Relaxed structures: P21/m MoTe2(001) on Fm-3m MgO(100)

5 cells of MoTe2(001) on 12 of MgO(100), with [120] along [01-2]; the film is strained by −0.5% and −4.6% in the plane and +4.2% along its normal. The learned potential PET-MAD placed the film on the substrate, for up to three pairs of terminations. DFT then relaxed up to 6 Å on each side of the interface, with the rest of the substrate held and the rest of the film rigid, and the same atoms of each slab alone.

The interface (108 Mg, 20 Mo, 108 O and 40 Te atoms), relaxed in r2SCAN+rVV10:
276
Lattice="2.9591 8.8772 0 -11.8363 0 0 0 0 44.8" pbc="T T F"
Mg -8.88 0 6.837
Mg -5.921 0 6.837
Mg -2.962 0 6.837
Mg -0.003 0 6.837
O -10.359 1.479 6.821
O -7.4 1.479 6.821
O -4.441 1.479 6.821
O -1.482 1.479 6.821
Mg -8.88 2.959 6.837
Mg -5.921 2.959 6.837
Mg -2.962 2.959 6.837
Mg -0.003 2.959 6.837
O -7.4 4.438 6.821
O -4.441 4.438 6.821
O -1.482 4.438 6.821
O 1.477 4.438 6.821
Mg -8.88 5.918 6.837
Mg -5.921 5.918 6.837
Mg -2.962 5.918 6.837
Mg -0.003 5.918 6.837
O -7.4 7.397 6.821
O -4.441 7.397 6.821
O -1.482 7.397 6.821
O 1.477 7.397 6.821
O -8.88 -0.001 8.944
O -5.921 -0.001 8.944
O -2.962 -0.001 8.944
O -0.003 -0.001 8.944
Mg -10.359 1.479 8.925
Mg -7.4 1.479 8.925
Mg -4.441 1.479 8.925
Mg -1.482 1.479 8.925
O -8.88 2.958 8.944
O -5.921 2.958 8.944
O -2.962 2.958 8.944
O -0.003 2.958 8.944
Mg -7.4 4.439 8.925
Mg -4.441 4.439 8.925
Mg -1.482 4.439 8.925
Mg 1.477 4.439 8.925
O -8.88 5.918 8.944
O -5.921 5.918 8.944
O -2.962 5.918 8.944
O -0.003 5.918 8.944
Mg -7.4 7.397 8.925
Mg -4.441 7.397 8.925
Mg -1.482 7.397 8.925
Mg 1.477 7.397 8.925
Mg -8.879 0 11.019
Mg -5.92 0 11.019
Mg -2.961 0 11.019
Mg -0.002 0 11.019
O -10.359 1.479 11.037
O -7.4 1.479 11.037
O -4.44 1.479 11.037
O -1.481 1.479 11.037
Mg -8.879 2.959 11.019
Mg -5.92 2.959 11.019
Mg -2.961 2.959 11.019
Mg -0.002 2.959 11.019
O -7.4 4.438 11.037
O -4.44 4.438 11.037
O -1.481 4.438 11.037
O 1.478 4.438 11.037
Mg -8.879 5.918 11.019
Mg -5.92 5.918 11.019
Mg -2.961 5.918 11.019
Mg -0.002 5.918 11.019
O -7.4 7.397 11.037
O -4.44 7.397 11.037
O -1.481 7.397 11.037
O 1.478 7.397 11.037
O -8.877 0 13.12
O -5.918 0 13.12
O -2.959 0 13.12
O 0 0 13.12
Mg -10.357 1.48 13.12
Mg -7.398 1.48 13.12
Mg -4.439 1.48 13.12
Mg -1.48 1.48 13.12
O -8.877 2.959 13.12
O -5.918 2.959 13.12
O -2.959 2.959 13.12
O 0 2.959 13.12
Mg -7.398 4.439 13.12
Mg -4.439 4.439 13.12
Mg -1.48 4.439 13.12
Mg 1.48 4.439 13.12
O -8.877 5.918 13.12
O -5.918 5.918 13.12
O -2.959 5.918 13.12
O 0 5.918 13.12
Mg -7.398 7.398 13.12
Mg -4.439 7.398 13.12
Mg -1.48 7.398 13.12
Mg 1.48 7.398 13.12
Mg -8.877 0 15.212
Mg -5.918 0 15.212
Mg -2.959 0 15.212
Mg 0 0 15.212
O -10.357 1.48 15.212
O -7.398 1.48 15.212
O -4.439 1.48 15.212
O -1.48 1.48 15.212
Mg -8.877 2.959 15.212
Mg -5.918 2.959 15.212
Mg -2.959 2.959 15.212
Mg 0 2.959 15.212
O -7.398 4.439 15.212
O -4.439 4.439 15.212
O -1.48 4.439 15.212
O 1.48 4.439 15.212
Mg -8.877 5.918 15.212
Mg -5.918 5.918 15.212
Mg -2.959 5.918 15.212
Mg 0 5.918 15.212
O -7.398 7.398 15.212
O -4.439 7.398 15.212
O -1.48 7.398 15.212
O 1.48 7.398 15.212
O -8.877 0 17.304
O -5.918 0 17.304
O -2.959 0 17.304
O 0 0 17.304
Mg -10.357 1.48 17.304
Mg -7.398 1.48 17.304
Mg -4.439 1.48 17.304
Mg -1.48 1.48 17.304
O -8.877 2.959 17.304
O -5.918 2.959 17.304
O -2.959 2.959 17.304
O 0 2.959 17.304
Mg -7.398 4.439 17.304
Mg -4.439 4.439 17.304
Mg -1.48 4.439 17.304
Mg 1.48 4.439 17.304
O -8.877 5.918 17.304
O -5.918 5.918 17.304
O -2.959 5.918 17.304
O 0 5.918 17.304
Mg -7.398 7.398 17.304
Mg -4.439 7.398 17.304
Mg -1.48 7.398 17.304
Mg 1.48 7.398 17.304
Mg -11.835 0 19.403
Mg -8.876 0 19.403
Mg -5.917 0 19.403
Mg -2.958 0 19.404
O -10.355 1.48 19.404
O -7.396 1.48 19.404
O -4.437 1.479 19.404
O -1.478 1.48 19.405
Mg -8.876 2.959 19.403
Mg -5.917 2.959 19.403
Mg -2.958 2.959 19.403
Mg 0.001 2.959 19.404
O -10.356 4.438 19.404
O -7.396 4.439 19.404
O -4.437 4.439 19.404
O -1.478 4.438 19.404
Mg -8.876 5.918 19.403
Mg -5.917 5.918 19.404
Mg -2.958 5.918 19.403
Mg 0.001 5.918 19.403
O -7.396 7.397 19.404
O -4.437 7.398 19.404
O -1.478 7.398 19.404
O 1.481 7.398 19.404
O -11.834 -0.001 21.501
O -8.875 0 21.5
O -5.917 0 21.503
O -2.956 0.001 21.504
Mg -10.355 1.482 21.507
Mg -7.395 1.479 21.505
Mg -4.436 1.476 21.507
Mg -1.477 1.48 21.508
O -8.874 2.959 21.502
O -5.915 2.959 21.499
O -2.958 2.959 21.5
O 0.002 2.959 21.504
Mg -10.356 4.436 21.507
Mg -7.394 4.441 21.507
Mg -4.438 4.441 21.505
Mg -1.475 4.437 21.505
O -8.876 5.918 21.501
O -5.915 5.918 21.505
O -2.956 5.918 21.501
O 0.003 5.918 21.499
Mg -7.394 7.395 21.506
Mg -4.437 7.396 21.507
Mg -1.476 7.401 21.507
Mg 1.481 7.399 21.505
Mg -2.957 0.005 23.607
Mg 0.001 0.005 23.581
O -10.353 1.478 23.622
O -7.394 1.48 23.624
O -4.436 1.48 23.625
O -1.477 1.481 23.624
Mg -8.876 2.966 23.591
Mg -5.917 2.962 23.577
Mg -2.954 2.953 23.577
Mg 0.004 2.956 23.613
O -10.354 4.439 23.625
O -7.395 4.439 23.62
O -4.435 4.437 23.623
O -1.475 4.44 23.622
Mg -8.872 5.911 23.584
Mg -5.916 5.919 23.616
Mg -2.958 5.925 23.582
Mg 0.003 5.917 23.576
O -7.394 7.398 23.624
O -4.436 7.398 23.625
O -1.476 7.397 23.62
O 1.483 7.396 23.625
Mg -5.914 8.873 23.577
Mg -2.954 8.871 23.6
Te -8.856 0.836 26.719
Te -5.906 2.636 26.724
Te -2.938 4.401 26.716
Te 0.014 6.169 26.725
Te -8.861 7.969 26.72
Te -2.955 0.882 27.263
Te 0.001 2.671 27.261
Te -8.869 4.438 27.263
Te -5.918 6.214 27.26
Te -2.953 7.996 27.264
Mo -7.063 1.216 28.685
Mo -4.1 2.995 28.685
Mo -1.146 4.765 28.692
Mo 1.818 6.546 28.681
Mo -7.06 8.32 28.692
Mo -0.735 0.488 28.894
Mo -9.617 2.258 28.885
Mo -6.652 4.038 28.894
Mo -3.698 5.811 28.888
Mo -0.737 7.585 28.89
Te -4.84 0.813 30.292
Te -1.884 2.589 30.299
Te 1.08 4.364 30.29
Te -7.801 6.14 30.296
Te -4.84 7.915 30.296
Te -10.769 0.855 30.87
Te -7.812 2.624 30.867
Te -4.849 4.401 30.869
Te -1.895 6.178 30.87
Te 1.069 7.947 30.867
Te -6.36 0.043 33.974
Te -3.401 1.819 33.974
Te -0.442 3.594 33.974
Te -9.319 5.369 33.974
Te -6.36 7.145 33.974
Te -0.435 0.027 34.513
Te -9.312 1.803 34.513
Te -6.353 3.578 34.513
Te -3.394 5.354 34.513
Te -0.435 7.129 34.513
Mo -5.216 1.477 35.957
Mo -2.257 3.253 35.957
Mo 0.702 5.028 35.957
Mo -8.175 6.803 35.957
Mo -5.216 8.579 35.957
Mo -2.665 0.413 36.151
Mo 0.294 2.189 36.151
Mo -8.583 3.964 36.151
Mo -5.624 5.74 36.151
Mo -2.665 7.515 36.151
Te -10.406 0.083 37.608
Te -7.447 1.858 37.608
Te -4.488 3.633 37.608
Te -1.528 5.409 37.608
Te 1.431 7.184 37.608
Te -4.476 0.066 38.131
Te -1.517 1.841 38.131
Te -10.394 3.617 38.131
Te -7.435 5.392 38.131
Te -4.476 7.167 38.131

The strained slab of P21/m MoTe2(001) alone (20 Mo and 40 Te atoms), relaxed in r2SCAN+rVV10:
60
Lattice="2.9591 8.8772 0 -11.8363 0 0 0 0 25.6" pbc="T T F"
Te -8.791 0.784 7.077
Te -5.832 2.56 7.076
Te -2.873 4.335 7.076
Te 0.086 6.111 7.077
Te -8.791 7.886 7.077
Te -2.881 0.818 7.638
Te 0.078 2.593 7.638
Te -8.799 4.369 7.638
Te -5.84 6.144 7.638
Te -2.88 7.92 7.638
Mo -6.988 1.147 9.049
Mo -4.03 2.922 9.049
Mo -1.071 4.697 9.049
Mo 1.889 6.473 9.049
Mo -6.989 8.248 9.049
Mo -0.657 0.417 9.258
Mo -9.534 2.192 9.258
Mo -6.576 3.967 9.258
Mo -3.616 5.744 9.258
Mo -0.657 7.518 9.258
Te -4.765 0.747 10.66
Te -1.806 2.522 10.66
Te 1.153 4.297 10.66
Te -7.725 6.072 10.661
Te -4.765 7.848 10.661
Te -10.685 0.77 11.233
Te -7.726 2.546 11.233
Te -4.767 4.322 11.232
Te -1.808 6.096 11.233
Te 1.151 7.872 11.232
Te -2.991 1.163 14.337
Te -0.032 2.939 14.337
Te -8.91 4.714 14.337
Te -5.95 6.49 14.337
Te -2.991 8.265 14.337
Te -8.903 1.148 14.876
Te -5.944 2.923 14.876
Te -2.985 4.699 14.876
Te -0.026 6.474 14.876
Te -8.903 8.249 14.876
Mo -4.807 0.822 16.32
Mo -1.848 2.598 16.32
Mo 1.111 4.373 16.32
Mo -7.766 6.148 16.32
Mo -4.807 7.924 16.32
Mo -11.133 1.534 16.514
Mo -8.174 3.309 16.514
Mo -5.215 5.085 16.514
Mo -2.256 6.86 16.514
Mo 0.704 8.636 16.514
Te -7.037 1.203 17.97
Te -4.078 2.978 17.97
Te -1.119 4.754 17.97
Te 1.84 6.529 17.97
Te -7.037 8.305 17.97
Te -1.107 1.186 18.494
Te -9.984 2.962 18.494
Te -7.025 4.737 18.494
Te -4.066 6.512 18.494
Te -1.107 8.288 18.494

The interface (108 Mg, 20 Mo, 108 O and 40 Te atoms), relaxed in r2SCAN+rVV10:
276
Lattice="2.9591 8.8772 0 -11.8363 0 0 0 0 44.8" pbc="T T F"
Mg -8.88 0 6.839
Mg -5.921 0 6.839
Mg -2.962 0 6.839
Mg -0.003 0 6.839
O -10.359 1.479 6.823
O -7.4 1.479 6.823
O -4.441 1.479 6.823
O -1.482 1.479 6.823
Mg -8.88 2.959 6.839
Mg -5.921 2.959 6.839
Mg -2.962 2.959 6.839
Mg -0.003 2.959 6.839
O -7.4 4.438 6.823
O -4.441 4.438 6.823
O -1.482 4.438 6.823
O 1.477 4.438 6.823
Mg -8.88 5.918 6.839
Mg -5.921 5.918 6.839
Mg -2.962 5.918 6.839
Mg -0.003 5.918 6.839
O -7.4 7.397 6.823
O -4.441 7.397 6.823
O -1.482 7.397 6.823
O 1.477 7.397 6.823
O -8.88 -0.001 8.946
O -5.921 -0.001 8.946
O -2.962 -0.001 8.946
O -0.003 -0.001 8.946
Mg -10.359 1.479 8.927
Mg -7.4 1.479 8.927
Mg -4.441 1.479 8.927
Mg -1.482 1.479 8.927
O -8.88 2.958 8.946
O -5.921 2.958 8.946
O -2.962 2.958 8.946
O -0.003 2.958 8.946
Mg -7.4 4.439 8.927
Mg -4.441 4.439 8.927
Mg -1.482 4.439 8.927
Mg 1.477 4.439 8.927
O -8.88 5.918 8.946
O -5.921 5.918 8.946
O -2.962 5.918 8.946
O -0.003 5.918 8.946
Mg -7.4 7.397 8.927
Mg -4.441 7.397 8.927
Mg -1.482 7.397 8.927
Mg 1.477 7.397 8.927
Mg -8.879 0 11.022
Mg -5.92 0 11.022
Mg -2.961 0 11.022
Mg -0.002 0 11.022
O -10.359 1.479 11.039
O -7.4 1.479 11.039
O -4.44 1.479 11.039
O -1.481 1.479 11.039
Mg -8.879 2.959 11.022
Mg -5.92 2.959 11.022
Mg -2.961 2.959 11.022
Mg -0.002 2.959 11.022
O -7.4 4.438 11.039
O -4.44 4.438 11.039
O -1.481 4.438 11.039
O 1.478 4.438 11.039
Mg -8.879 5.918 11.022
Mg -5.92 5.918 11.022
Mg -2.961 5.918 11.022
Mg -0.002 5.918 11.022
O -7.4 7.397 11.039
O -4.44 7.397 11.039
O -1.481 7.397 11.039
O 1.478 7.397 11.039
O -8.877 0 13.122
O -5.918 0 13.122
O -2.959 0 13.122
O 0 0 13.122
Mg -10.357 1.48 13.122
Mg -7.398 1.48 13.122
Mg -4.439 1.48 13.122
Mg -1.48 1.48 13.122
O -8.877 2.959 13.122
O -5.918 2.959 13.122
O -2.959 2.959 13.122
O 0 2.959 13.122
Mg -7.398 4.439 13.122
Mg -4.439 4.439 13.122
Mg -1.48 4.439 13.122
Mg 1.48 4.439 13.122
O -8.877 5.918 13.122
O -5.918 5.918 13.122
O -2.959 5.918 13.122
O 0 5.918 13.122
Mg -7.398 7.398 13.122
Mg -4.439 7.398 13.122
Mg -1.48 7.398 13.122
Mg 1.48 7.398 13.122
Mg -8.877 0 15.214
Mg -5.918 0 15.214
Mg -2.959 0 15.214
Mg 0 0 15.214
O -10.357 1.48 15.214
O -7.398 1.48 15.214
O -4.439 1.48 15.214
O -1.48 1.48 15.214
Mg -8.877 2.959 15.214
Mg -5.918 2.959 15.214
Mg -2.959 2.959 15.214
Mg 0 2.959 15.214
O -7.398 4.439 15.214
O -4.439 4.439 15.214
O -1.48 4.439 15.214
O 1.48 4.439 15.214
Mg -8.877 5.918 15.214
Mg -5.918 5.918 15.214
Mg -2.959 5.918 15.214
Mg 0 5.918 15.214
O -7.398 7.398 15.214
O -4.439 7.398 15.214
O -1.48 7.398 15.214
O 1.48 7.398 15.214
O -8.877 0 17.306
O -5.918 0 17.306
O -2.959 0 17.306
O 0 0 17.306
Mg -10.357 1.48 17.306
Mg -7.398 1.48 17.306
Mg -4.439 1.48 17.306
Mg -1.48 1.48 17.306
O -8.877 2.959 17.306
O -5.918 2.959 17.306
O -2.959 2.959 17.306
O 0 2.959 17.306
Mg -7.398 4.439 17.306
Mg -4.439 4.439 17.306
Mg -1.48 4.439 17.306
Mg 1.48 4.439 17.306
O -8.877 5.918 17.306
O -5.918 5.918 17.306
O -2.959 5.918 17.306
O 0 5.918 17.306
Mg -7.398 7.398 17.306
Mg -4.439 7.398 17.306
Mg -1.48 7.398 17.306
Mg 1.48 7.398 17.306
Mg -8.878 0 19.405
Mg -5.919 0 19.405
Mg -2.96 0 19.405
Mg -0.001 0 19.406
O -10.358 1.479 19.407
O -7.398 1.48 19.406
O -4.439 1.48 19.406
O -1.48 1.479 19.406
Mg -8.878 2.959 19.405
Mg -5.919 2.959 19.406
Mg -2.96 2.959 19.405
Mg -0.001 2.959 19.405
O -7.398 4.438 19.407
O -4.439 4.439 19.407
O -1.48 4.439 19.407
O 1.479 4.439 19.406
Mg -8.878 5.918 19.405
Mg -5.919 5.918 19.405
Mg -2.96 5.918 19.406
Mg 0 5.918 19.406
O -7.398 7.398 19.407
O -4.439 7.397 19.406
O -1.48 7.397 19.407
O 1.479 7.398 19.407
O -8.877 0 21.503
O -5.92 0 21.501
O -2.961 0 21.503
O -0.002 0 21.506
Mg -10.36 1.477 21.509
Mg -7.398 1.482 21.509
Mg -4.442 1.482 21.507
Mg -1.479 1.477 21.507
O -8.879 2.959 21.504
O -5.919 2.959 21.506
O -2.96 2.959 21.502
O -0.002 2.96 21.501
Mg -7.398 4.436 21.509
Mg -4.441 4.438 21.51
Mg -1.481 4.442 21.509
Mg 1.477 4.439 21.507
O -8.878 5.918 21.502
O -5.92 5.919 21.503
O -2.961 5.918 21.506
O 0 5.918 21.506
Mg -7.4 7.401 21.509
Mg -4.439 7.396 21.507
Mg -1.481 7.395 21.509
Mg 1.479 7.399 21.51
Mg -8.882 0.007 23.588
Mg -5.92 0.002 23.578
O -10.359 1.479 23.622
O -7.399 1.479 23.627
O -4.442 1.479 23.625
O -1.482 1.481 23.625
Mg -8.878 2.952 23.591
Mg -5.921 2.962 23.616
Mg -2.963 2.965 23.579
Mg 0 2.957 23.579
O -7.4 4.44 23.624
O -4.44 4.438 23.625
O -1.481 4.438 23.628
O 1.477 4.438 23.626
Mg -8.881 5.923 23.579
Mg -5.918 5.913 23.582
Mg -2.96 5.913 23.607
Mg -0.004 5.924 23.603
O -7.4 7.398 23.627
O -4.441 7.399 23.627
O -1.482 7.398 23.622
O 1.478 7.397 23.627
Mg 0 8.871 23.583
Mg 2.958 8.876 23.618
Te -2.968 1.459 26.716
Te -0.001 3.228 26.725
Te -8.888 5.026 26.719
Te -5.923 6.771 26.722
Te -2.962 8.573 26.726
Te -8.874 1.424 27.265
Te -5.907 3.194 27.262
Te -2.954 4.981 27.264
Te 0.005 6.744 27.264
Te -8.866 8.527 27.261
Mo -4.759 1.099 28.693
Mo -1.808 2.867 28.685
Mo 1.155 4.647 28.686
Mo -7.726 6.419 28.692
Mo -4.765 8.195 28.682
Mo -2.209 0.052 28.889
Mo -11.092 1.825 28.895
Mo -8.127 3.605 28.886
Mo -5.172 5.376 28.896
Mo -2.211 7.156 28.891
Te -6.987 1.499 30.291
Te -4.023 3.274 30.3
Te -1.068 5.05 30.292
Te 1.892 6.824 30.297
Te -6.983 8.6 30.296
Te -1.059 1.464 30.869
Te -9.932 3.24 30.868
Te -6.977 5.01 30.871
Te -4.018 6.795 30.869
Te -1.054 8.563 30.871
Te -8.457 0.566 33.978
Te -5.498 2.341 33.978
Te -2.539 4.117 33.978
Te 0.42 5.892 33.978
Te -8.457 7.667 33.978
Te -2.55 0.581 34.51
Te 0.409 2.356 34.51
Te -8.468 4.132 34.51
Te -5.509 5.907 34.51
Te -2.55 7.683 34.51
Mo -6.645 0.91 35.96
Mo -3.686 2.686 35.96
Mo -0.727 4.461 35.96
Mo -9.604 6.236 35.96
Mo -6.645 8.012 35.96
Mo -0.314 0.205 36.148
Mo -9.191 1.981 36.148
Mo -6.232 3.756 36.148
Mo -3.273 5.531 36.148
Mo -0.314 7.307 36.148
Te -4.406 0.53 37.61
Te -1.447 2.305 37.61
Te -10.325 4.081 37.61
Te -7.366 5.856 37.61
Te -4.406 7.632 37.61
Te -10.335 0.548 38.128
Te -7.376 2.323 38.128
Te -4.417 4.099 38.128
Te -1.458 5.874 38.128
Te 1.501 7.649 38.128

The strained slab of P21/m MoTe2(001) alone (20 Mo and 40 Te atoms), relaxed in r2SCAN+rVV10:
60
Lattice="2.9591 8.8772 0 -11.8363 0 0 0 0 25.6" pbc="T T F"
Te -2.949 1.385 7.08
Te 0.01 3.16 7.08
Te -8.868 4.936 7.08
Te -5.908 6.711 7.08
Te -2.949 8.487 7.08
Te -8.857 1.346 7.64
Te -5.898 3.122 7.64
Te -2.939 4.897 7.64
Te 0.02 6.672 7.64
Te -8.857 8.448 7.64
Mo -4.75 1.018 9.054
Mo -1.791 2.793 9.054
Mo 1.168 4.569 9.054
Mo -7.709 6.344 9.054
Mo -4.75 8.12 9.054
Mo -11.081 1.749 9.255
Mo -8.122 3.524 9.255
Mo -5.163 5.3 9.255
Mo -2.204 7.075 9.255
Mo 0.755 8.851 9.255
Te -6.974 1.421 10.663
Te -4.015 3.197 10.663
Te -1.056 4.972 10.663
Te 1.903 6.748 10.663
Te -6.974 8.523 10.663
Te -1.043 1.376 11.232
Te -9.92 3.152 11.232
Te -6.961 4.927 11.232
Te -4.002 6.703 11.232
Te -1.043 8.478 11.232
Te -8.15 0.015 14.343
Te -5.191 1.791 14.343
Te -2.232 3.566 14.343
Te 0.727 5.341 14.343
Te -8.15 7.117 14.343
Te -2.242 0.03 14.875
Te -11.12 1.806 14.875
Te -8.16 3.581 14.875
Te -5.201 5.356 14.875
Te -2.242 7.132 14.875
Mo -6.338 0.36 16.325
Mo -3.379 2.135 16.325
Mo -0.42 3.91 16.325
Mo -9.297 5.686 16.325
Mo -6.338 7.461 16.325
Mo -8.884 1.43 16.514
Mo -5.925 3.205 16.514
Mo -2.966 4.981 16.514
Mo -0.007 6.756 16.514
Mo -8.884 8.532 16.514
Te -1.14 1.755 17.975
Te -10.017 3.53 17.975
Te -7.058 5.306 17.975
Te -4.099 7.081 17.975
Te -1.14 8.857 17.975
Te -7.069 1.773 18.493
Te -4.109 3.548 18.493
Te -1.15 5.324 18.493
Te 1.809 7.099 18.493
Te -7.069 8.874 18.493
